Relaxed structures from a DFT study of an O vacancy in a stack of orthorhombic Hf0.5Zr0.5O2 between TiN(111) electrodes with 5.6 more O per nm²

They can include metastable forms and reference structures, such as a clean host or a free molecule. Learned potentials proposed many of the starting structures, and made any amorphous part.

A periodic cell (Hf36N60O161Ti80Zr36), relaxed in r2SCAN:
373
Lattice="15.1531 0 0 0 10.5307 0 -0.4786 1.3889 25.1728" pbc="T T T"
Ti 1.731 2.498 0.034
Ti 9.157 5.067 0.017
Ti 12.284 5.23 0.018
Ti 1.687 7.767 0.045
Ti 4.659 7.843 0.007
Ti 7.728 7.797 0.004
Ti 10.737 7.808 0.025
Ti 9.198 10.329 0.038
Ti 3.163 10.352 0.046
Ti 6.18 10.387 -0.001
Ti 3.218 5.103 0.063
N 12.249 3.446 1.002
N 1.664 0.765 1.131
N 4.688 0.776 1.1
N 7.691 0.77 1.101
N 10.719 0.761 1.103
N 13.775 0.834 1.056
N 0.182 3.427 1.079
N 6.192 3.406 1.1
N 1.658 6.017 1.117
N 7.697 6.035 1.121
N 10.738 6.001 1.069
N 4.694 6.06 1.132
N 13.779 6.078 1.113
N 0.132 8.694 1.078
N 6.2 8.678 1.122
N 12.272 8.711 1.086
N 3.197 3.39 1.169
N 9.184 3.365 1.157
N 3.174 8.646 1.169
N 9.22 8.625 1.158
Ti 13.789 4.307 2.247
Ti 3.172 1.648 2.302
Ti 9.216 1.636 2.297
Ti 0.12 1.659 2.281
Ti 6.196 1.66 2.295
Ti 12.277 1.686 2.254
Ti 1.657 4.288 2.303
Ti 4.708 4.268 2.327
Ti 7.683 4.262 2.318
Ti 10.728 4.268 2.28
Ti 0.117 6.932 2.292
Ti 3.19 6.929 2.324
Ti 6.197 6.934 2.303
Ti 9.226 6.913 2.301
Ti 12.276 6.946 2.295
Ti 4.682 9.542 2.324
Ti 7.71 9.54 2.323
Ti 10.731 9.548 2.285
Ti 1.667 9.554 2.295
Ti 13.776 9.588 2.267
N 1.651 2.54 3.536
N 10.742 2.534 3.527
N 13.776 2.553 3.509
N 9.22 5.146 3.547
N 0.136 5.177 3.525
N 12.259 5.176 3.51
N 1.645 7.803 3.536
N 10.75 7.796 3.539
N 13.777 7.818 3.522
N 0.134 10.447 3.527
N 12.264 10.454 3.51
N 4.693 2.518 3.563
N 7.707 2.51 3.566
N 6.196 5.148 3.566
N 3.175 5.166 3.555
N 4.693 7.791 3.574
N 7.714 7.777 3.571
N 3.174 10.434 3.554
N 6.197 10.415 3.562
N 9.218 10.416 3.554
Ti 7.695 0.746 4.817
Ti 1.642 0.799 4.783
Ti 4.696 0.771 4.809
Ti 10.741 0.785 4.778
Ti 13.777 0.788 4.769
Ti 0.127 3.426 4.77
Ti 3.169 3.414 4.799
Ti 6.211 3.371 4.833
Ti 9.231 3.412 4.792
Ti 12.273 3.431 4.755
Ti 4.693 6.034 4.808
Ti 7.698 6.012 4.819
Ti 10.735 6.043 4.784
Ti 13.78 6.045 4.779
Ti 1.644 6.062 4.788
Ti 6.212 8.638 4.833
Ti 0.127 8.692 4.776
Ti 3.164 8.678 4.8
Ti 9.231 8.67 4.795
Ti 12.277 8.697 4.761
N 3.168 1.683 5.949
N 12.265 1.689 5.942
N 10.744 4.317 5.935
N 10.749 9.588 5.933
N 6.191 1.608 6.032
N 9.241 1.64 5.975
N 0.141 1.67 5.976
N 7.719 4.233 6.039
N 1.644 4.31 5.95
N 4.674 4.267 5.994
N 13.766 4.308 5.969
N 0.141 6.935 5.974
N 3.169 6.95 5.958
N 6.192 6.874 6.029
N 9.243 6.904 5.977
N 12.269 6.951 5.95
N 4.671 9.535 5.992
N 7.723 9.501 6.037
N 1.648 9.581 5.954
N 13.768 9.578 5.961
Ti 1.694 2.568 7.046
Ti 10.77 2.591 7.032
Ti 3.14 5.214 7.048
Ti 12.205 5.193 7.029
Ti 10.773 7.862 7.034
Ti 3.145 10.486 7.05
Ti 12.218 10.465 7.025
Ti 7.727 2.435 7.106
Ti 4.653 2.53 7.096
Ti 13.773 2.566 7.051
Ti 6.186 5.1 7.103
Ti 0.148 5.18 7.061
Ti 9.251 5.17 7.087
Ti 7.732 7.703 7.108
Ti 1.686 7.834 7.05
Ti 4.66 7.801 7.094
Ti 13.781 7.836 7.054
Ti 0.143 10.441 7.06
Ti 6.188 10.361 7.106
Ti 9.257 10.434 7.085
O 1.626 0.843 8.336
O 10.75 0.855 8.267
O 3.163 3.485 8.289
O 12.293 3.483 8.33
O 1.628 6.106 8.341
O 10.744 6.139 8.28
O 3.166 8.752 8.288
O 12.304 8.762 8.306
O 4.559 0.628 8.536
O 7.553 0.623 8.526
O 13.967 0.806 8.524
O 6.352 3.233 8.523
O 9.357 3.259 8.521
O -0.034 3.431 8.523
O 4.554 5.894 8.528
O 7.546 5.878 8.513
O 13.978 6.069 8.534
O 6.361 8.514 8.533
O 9.359 8.518 8.514
O -0.037 8.7 8.536
Hf 0.468 1.776 9.783
Hf 13.459 4.414 9.777
Hf 0.463 7.035 9.791
Hf 13.46 9.673 9.77
Hf 5.87 1.556 9.89
Hf 8.035 4.186 9.87
Hf 5.855 6.816 9.886
Hf 8.018 9.456 9.853
Hf 10.615 1.949 9.994
Hf 3.296 4.583 10.018
Hf 10.581 7.195 10.021
Hf 3.306 9.847 10.018
O 12.079 5.789 10.61
O 12.088 11.08 10.623
O 1.838 3.18 10.652
O 9.246 5.743 10.718
O 1.839 8.445 10.653
O 9.308 11.066 10.749
O 4.6 3.134 10.778
O 4.611 8.41 10.785
O 12.015 8.526 10.82
O 1.912 0.635 10.871
O 7.218 2.588 10.939
O 12.019 3.255 10.856
O 6.648 5.189 10.895
O 1.9 5.897 10.875
O 7.219 7.828 10.935
O 6.702 10.483 10.944
O 14.511 3.185 11.134
O 14.503 8.442 11.146
O 14.573 11.073 11.133
O 14.562 5.819 11.159
O 9.435 8.634 11.191
O 4.444 0.669 11.26
O 9.483 3.297 11.252
O 4.427 5.941 11.257
Zr 13.047 1.912 12.143
Zr 3.073 2.116 12.092
Zr 10.859 4.694 12.086
Zr 3.075 7.384 12.096
Zr 10.854 10.013 12.056
Zr 0.895 4.555 12.179
Zr 13.04 7.202 12.157
Zr 0.902 9.822 12.17
O 10.664 6.811 12.263
Zr 8.446 1.688 12.411
Zr 5.466 4.334 12.42
Zr 8.459 7.016 12.414
Zr 5.454 9.619 12.443
O 1.653 3.066 13.444
O 11.826 3.198 13.403
O 12.402 5.638 13.374
O 7.079 5.77 13.412
O 2.125 5.852 13.44
O 1.648 8.338 13.448
O 6.896 8.396 13.435
O 11.903 8.538 13.416
O 12.295 10.982 13.416
O 2.109 11.111 13.448
O 6.873 3.126 13.457
O 7.026 11.025 13.454
O 4.317 2.667 13.696
O 4.332 7.938 13.695
O 9.607 10.539 13.664
O 9.66 5.206 13.764
O 14.198 2.442 13.881
O -0.191 5.063 13.937
O 14.201 7.699 13.881
O -0.238 10.357 13.886
O 9.216 2.574 14.077
O 4.711 5.245 14.092
O 9.208 7.868 14.123
O 4.684 10.517 14.111
Hf 10.911 1.602 14.613
Hf 10.936 6.871 14.565
Hf 0.718 1.566 14.71
Hf 5.824 1.639 14.739
Hf 3.027 4.244 14.661
Hf 8.101 4.25 14.721
Hf 13.256 4.184 14.668
Hf 0.724 6.831 14.706
Hf 5.85 6.893 14.722
Hf 3.013 9.505 14.674
Hf 8.096 9.538 14.726
Hf 13.25 9.491 14.687
O 12.197 5.606 15.849
O 11.858 2.962 15.904
O 11.849 8.232 15.899
O 12.193 10.863 15.923
O 1.752 2.954 15.963
O 6.787 3.005 16.009
O 2.1 5.591 15.974
O 7.135 5.634 15.965
O 1.755 8.216 15.971
O 6.798 8.274 15.991
O 2.083 10.854 15.988
O 7.13 10.91 15.984
O 9.836 6.357 16.335
O 9.819 1.077 16.368
O 4.122 3.714 16.405
O 4.122 8.979 16.406
O 14.251 8.959 16.437
O -0.3 1.039 16.452
O 4.779 1.132 16.511
O 9.149 3.743 16.466
O 14.231 3.688 16.455
O -0.283 6.313 16.454
O 4.791 6.398 16.492
O 9.144 9.037 16.483
Zr 13.199 1.934 17.222
Zr 8.199 1.961 17.249
Zr 10.837 4.601 17.158
Zr 8.23 7.219 17.241
Zr 13.21 7.219 17.183
Zr 10.821 9.858 17.222
Zr 3.114 1.965 17.289
Zr 0.728 4.573 17.263
Zr 5.75 4.601 17.274
Zr 3.128 7.227 17.278
Zr 0.722 9.845 17.301
Zr 5.752 9.861 17.263
O 12.195 5.866 18.413
O 11.831 3.232 18.463
O 7.137 5.919 18.516
O 11.857 8.496 18.465
O 12.184 11.139 18.529
O 7.142 11.171 18.532
O 1.76 3.274 18.577
O 6.814 3.289 18.587
O 2.086 5.897 18.567
O 1.779 8.541 18.585
O 6.802 8.549 18.582
O 2.072 11.18 18.589
O 14.261 2.541 18.933
O 9.783 5.214 18.866
O 14.258 7.851 18.925
O 4.155 2.606 19.021
O 9.2 2.563 18.979
O -0.313 5.204 18.974
O 4.719 5.223 19.002
O 9.216 7.842 18.961
O 4.166 7.869 19.008
O -0.307 10.46 19.03
O 4.722 10.488 18.987
O 9.794 10.465 18.96
Hf 13.165 4.275 19.698
Hf 10.899 6.914 19.721
Hf 0.708 1.684 19.836
Hf 5.818 1.681 19.776
Hf 10.84 1.669 19.782
Hf 3.088 4.303 19.844
Hf 8.214 4.325 19.79
Hf 0.699 6.936 19.774
Hf 5.826 6.952 19.771
Hf 13.168 9.534 19.764
Hf 3.129 9.57 19.846
Hf 8.175 9.561 19.802
O 12.175 5.605 20.925
O 11.845 2.986 21.041
O 11.822 8.258 21.026
O 7.119 5.611 21.064
O 7.116 10.877 21.076
O 12.198 10.932 21.133
O 1.717 2.992 21.174
O 6.735 3.011 21.206
O 2.081 5.636 21.168
O 6.803 8.245 21.2
O 1.687 8.259 21.179
O 2.124 10.884 21.179
O 14.22 3.631 21.337
O 9.715 6.254 21.287
O 9.218 3.631 21.438
O -0.341 6.342 21.41
O 4.753 6.336 21.425
O 14.17 8.965 21.421
O 9.728 11.535 21.408
O 4.755 11.551 21.412
O 4.128 8.893 21.548
O 9.218 8.892 21.468
O -0.309 11.548 21.525
O 4.13 3.667 21.552
Zr 10.818 9.824 22.229
Zr 3.187 1.944 22.296
Zr 8.174 1.955 22.256
Zr 13.274 2.064 22.349
Zr 10.85 4.676 22.29
Zr 3.138 7.124 22.312
Zr 8.227 7.107 22.279
Zr 0.609 9.805 22.264
Zr 0.469 4.69 22.361
Zr 5.689 4.708 22.372
Zr 5.698 9.919 22.383
Zr 13.271 7.249 22.512
O 11.712 6.256 23.307
O 14.057 5.461 23.606
O 11.838 3.18 23.732
O 11.843 8.767 23.718
O -0.316 2.995 23.823
O 9.573 5.3 23.791
O 4.202 5.691 23.843
O 7.046 5.832 23.756
O -0.274 8.376 23.812
O 7.17 10.985 23.779
O 1.436 5.683 23.92
O 5.709 8.464 23.92
O 1.206 10.889 23.938
O 4.205 10.935 23.853
O 13.306 11.142 23.881
O 8.687 2.842 24.004
O 2.684 2.972 23.988
O 8.719 8.183 23.981
O 2.702 8.262 23.973
O 10.217 10.88 23.963
Ti 7.222 3.927 25.148
Ti 13.379 3.986 25.083
Ti -0.355 6.599 25.107
Ti 13.296 9.205 25.107
Ti -0.312 11.865 25.149
Ti 10.158 3.891 25.167
Ti 4.188 3.956 25.16
Ti 5.689 6.562 25.167
Ti 11.768 11.855 25.155
